Relaxed structures: R-3m GaGeTe(0001) on P3121 BiPO4(0001)

6 cells of GaGeTe(0001) on 2 of BiPO4(0001), with [10-10] along [1-210]; the film is strained by −1.0% and −1.0% in the plane and +0.7% along its normal. The learned potential PET-MAD placed the film on the substrate, for up to three pairs of terminations. DFT then relaxed up to 6 Å on each side of the interface, with the rest of the substrate held and the rest of the film rigid, and the same atoms of each slab alone.

The interface (18 Bi, 24 Ga, 24 Ge, 72 O, 18 P and 24 Te atoms), relaxed in r2SCAN+rVV10:
180
Lattice="3.4763 6.0212 0 -10.429 6.0212 0 0 0 56" pbc="T T F"
O -0.487 3.239 7.271
O -3.018 3.397 7.258
Bi 1.585 2.76 7.449
O -6.991 9.986 7.457
O -4.482 10.322 7.502
P -1.828 3.402 8.117
P -5.702 9.85 8.308
O -1.625 4.7 9.002
O -5.623 8.475 8.978
O -1.831 2.278 9.228
Bi -7.048 5.591 9.188
O 1.297 3.933 9.328
Bi -0.023 6.124 9.302
O -8.635 7.624 9.323
O -5.782 3.879 9.411
O -1.61 7.516 9.446
O -5.649 10.855 9.538
P 1.505 2.762 10.341
P -1.978 8.721 10.315
O 0.306 2.481 11.225
O -3.161 8.364 11.23
O -4.311 3.035 11.306
Bi -1.863 3.18 11.31
O -7.774 9.045 11.294
O -7.43 5.238 11.432
O -0.395 5.379 11.35
Bi -5.293 9.07 11.35
O -5.662 6.908 11.549
O 1.341 7.026 11.632
P -6.531 6.011 12.431
P 0.468 6.074 12.454
O -5.664 5.075 13.283
O 1.289 5.074 13.283
Bi 1.666 2.886 13.515
O -7.398 6.772 13.469
O -0.445 6.772 13.469
Bi -1.81 8.907 13.515
O -0.865 3.001 13.562
O -4.341 9.022 13.562
O -3.203 3.653 13.747
O -6.679 9.675 13.747
P -1.949 3.376 14.589
P -5.425 9.397 14.589
O -1.563 4.6 15.431
O -5.039 10.621 15.431
O -2.166 2.25 15.617
O -5.643 8.271 15.617
O -5.643 3.772 15.71
O 1.31 3.772 15.71
Bi -6.809 6.021 15.663
Bi 0.144 6.021 15.663
O -8.515 7.442 15.895
O -1.563 7.442 15.895
P 1.527 2.646 16.737
P -1.949 8.667 16.737
O 0.274 2.368 17.579
O -3.203 8.389 17.579
O -4.341 3.02 17.765
Bi -1.81 3.135 17.811
O -7.818 9.041 17.765
Bi -5.287 9.157 17.811
O -7.398 5.27 17.858
O -0.445 5.27 17.858
O -5.664 6.968 18.043
O 1.289 6.968 18.043
P -6.531 6.021 18.885
P 0.421 6.021 18.885
O -5.664 5.075 19.727
O 1.289 5.074 19.727
O -7.398 6.772 19.913
O -0.445 6.772 19.913
Bi 1.666 2.886 19.959
O -0.865 3.001 20.006
Bi -1.81 8.907 19.959
O -4.341 9.022 20.006
O -3.203 3.653 20.191
O -6.679 9.675 20.191
P -1.928 3.45 21.019
P -5.433 9.388 21.041
O -1.543 4.693 21.835
O -5.085 10.584 21.928
O -5.66 8.232 22.048
O -2.105 2.364 22.13
O -5.651 3.802 22.129
Bi -6.874 5.956 22.127
Bi 0.214 5.999 22.148
O 1.278 3.778 22.15
O -8.572 7.434 22.298
O -1.459 7.514 22.255
P -1.869 8.698 23.118
P -8.852 8.669 23.173
O -5.181 6.566 23.979
O -3.061 8.372 24.043
O 0.347 2.412 24.06
O -4.246 3.101 24.142
O -7.662 9.025 24.054
Bi -1.665 3.064 24.167
O -0.496 5.515 24.272
Bi -5.527 8.737 24.27
O 1.449 6.981 24.446
O -7.24 5.325 24.487
P -6.046 6 25.18
P 0.432 6.184 25.354
O -5.249 4.993 26.042
O -6.324 7.287 25.972
Bi -1.933 8.787 26.054
O -0.386 7.257 26.159
O 1.073 5.215 26.273
Te -0.75 1.179 28.609
Te -7.739 9.222 28.59
Te -7.722 5.198 28.66
Te -0.78 5.167 28.672
Te -4.216 7.218 28.692
Te -4.192 3.23 28.944
Ga 0.4 3.161 29.936
Ga -6.598 7.258 29.911
Ga -6.585 11.199 29.917
Ga -2.977 5.323 30.045
Ga 0.47 7.104 29.951
Ga -3.149 9.245 30.011
Ge 0.4 3.196 32.369
Ge -3.086 5.209 32.437
Ge -6.555 7.21 32.358
Ge 0.402 7.202 32.38
Ge -3.086 9.22 32.417
Ge -6.559 11.227 32.361
Ge -1.919 3.202 33.197
Ge -5.395 5.209 33.197
Ge 1.558 5.209 33.197
Ge -8.871 7.216 33.197
Ge -1.919 7.216 33.197
Ge -5.395 9.223 33.197
Ga -1.919 3.202 35.619
Ga -5.395 5.209 35.619
Ga 1.557 5.209 35.619
Ga -8.871 7.216 35.619
Ga -1.919 7.216 35.619
Ga -5.395 9.223 35.619
Te -0.761 1.195 36.898
Te -4.237 3.202 36.898
Te -7.714 5.209 36.898
Te -0.761 5.209 36.898
Te -4.237 7.216 36.898
Te -7.714 9.223 36.898
Te -1.917 3.204 40.498
Te -5.393 5.211 40.498
Te 1.56 5.211 40.498
Te -8.869 7.218 40.498
Te -1.917 7.218 40.498
Te -5.393 9.225 40.498
Ga -0.758 1.196 41.776
Ga -4.234 3.203 41.776
Ga -7.711 5.21 41.776
Ga -0.758 5.211 41.776
Ga -4.234 7.218 41.776
Ga -7.711 9.225 41.776
Ge -0.76 1.196 44.199
Ge -4.236 3.203 44.199
Ge -7.712 5.21 44.199
Ge -0.76 5.21 44.199
Ge -4.236 7.217 44.199
Ge -7.712 9.224 44.199
Ge 0.4 3.201 45.027
Ge -3.077 5.208 45.027
Ge -6.553 7.216 45.027
Ge 0.4 7.216 45.027
Ge -3.077 9.223 45.027
Ge -6.553 11.23 45.027
Ga 0.403 3.202 47.448
Ga -3.073 5.209 47.448
Ga -6.55 7.216 47.448
Ga 0.403 7.216 47.448
Ga -3.073 9.223 47.448
Ga -6.55 11.23 47.448
Te -1.914 3.202 48.725
Te -5.39 5.209 48.725
Te 1.562 5.209 48.725
Te -8.867 7.216 48.725
Te -1.914 7.216 48.725
Te -5.39 9.223 48.725

The strained slab of R-3m GaGeTe(0001) alone (24 Ga, 24 Ge and 24 Te atoms), relaxed in r2SCAN+rVV10:
72
Lattice="3.4763 6.0212 0 -10.429 6.0212 0 0 0 33.6" pbc="T T F"
Te -0.752 1.188 6.787
Te -4.229 3.195 6.787
Te -7.705 5.202 6.787
Te -0.752 5.202 6.787
Te -4.229 7.209 6.787
Te -7.705 9.216 6.787
Ga 0.408 3.197 8.062
Ga -3.069 5.204 8.062
Ga -6.545 7.211 8.062
Ga 0.408 7.211 8.062
Ga -3.069 9.218 8.062
Ga -6.545 11.225 8.062
Ge 0.407 3.196 10.486
Ge -3.07 5.203 10.486
Ge -6.546 7.21 10.486
Ge 0.407 7.21 10.486
Ge -3.07 9.217 10.486
Ge -6.546 11.224 10.486
Ge -1.908 3.201 11.298
Ge -5.384 5.208 11.298
Ge 1.568 5.208 11.298
Ge -8.861 7.215 11.298
Ge -1.908 7.215 11.298
Ge -5.384 9.222 11.298
Ga -1.908 3.201 13.72
Ga -5.384 5.208 13.72
Ga 1.568 5.208 13.72
Ga -8.861 7.215 13.72
Ga -1.908 7.215 13.72
Ga -5.384 9.222 13.72
Te -0.75 1.194 14.999
Te -4.227 3.201 14.999
Te -7.703 5.208 14.999
Te -0.75 5.208 14.999
Te -4.227 7.215 14.999
Te -7.703 9.222 14.999
Te -1.906 3.203 18.599
Te -5.382 5.21 18.599
Te 1.57 5.21 18.599
Te -8.859 7.217 18.599
Te -1.906 7.217 18.599
Te -5.382 9.224 18.599
Ga -0.747 1.195 19.877
Ga -4.223 3.202 19.877
Ga -7.7 5.209 19.877
Ga -0.747 5.209 19.877
Ga -4.224 7.216 19.877
Ga -7.7 9.223 19.877
Ge -0.749 1.194 22.3
Ge -4.225 3.201 22.3
Ge -7.702 5.208 22.3
Ge -0.749 5.208 22.3
Ge -4.225 7.216 22.3
Ge -7.702 9.223 22.3
Ge 0.41 3.2 23.128
Ge -3.066 5.207 23.128
Ge -6.542 7.214 23.128
Ge 0.41 7.214 23.128
Ge -3.066 9.221 23.128
Ge -6.542 11.228 23.128
Ga 0.414 3.201 25.549
Ga -3.062 5.208 25.549
Ga -6.539 7.215 25.549
Ga 0.414 7.215 25.549
Ga -3.062 9.222 25.549
Ga -6.539 11.229 25.549
Te -1.903 3.2 26.826
Te -5.38 5.207 26.826
Te 1.573 5.207 26.826
Te -8.856 7.215 26.826
Te -1.903 7.215 26.826
Te -5.38 9.222 26.826
